Relaxed structures from a DFT study of gaseous GaCl(OH)2; name: chlorodihydroxogallium

They can include metastable forms and fragments. An ion may have rearranged or come apart. Learned potentials proposed many of the starting structures.

The neutral form of GaCl(OH)2 (1 Cl, 1 Ga, 2 H and 2 O atoms, singlet), relaxed in ωB97X-D3(BJ):
6
pbc="F F F"
Ga 0.022 -0.01 -0.046
Cl 0.948 -0.428 -1.922
O 0.559 -0.837 1.42
H 1.275 -1.46 1.266
O -1.291 1.166 0.063
H -1.513 1.569 -0.781

The cation of GaCl(OH)2 (1 Cl, 1 Ga, 2 H and 2 O atoms, charge +1, doublet), relaxed in ωB97X-D3(BJ):
6
pbc="F F F"
Ga 0.026 0.05 -0.603
Cl 1.205 -0.699 -2.099
O 0.408 -1.196 0.982
H 1.009 -0.974 1.731
O -1.082 1.067 0.232
H -1.566 1.753 -0.243

The anion of GaCl(OH)2 (1 Cl, 1 Ga, 2 H and 2 O atoms, charge -1, doublet), relaxed in ωB97X-D3(BJ):
6
pbc="F F F"
Ga -0.226 -0.791 -0.032
Cl 1.258 -0.899 -1.806
O -1.723 0.226 -0.464
H -1.62 1.052 0.02
O 0.687 0.222 1.248
H 1.623 0.19 1.034
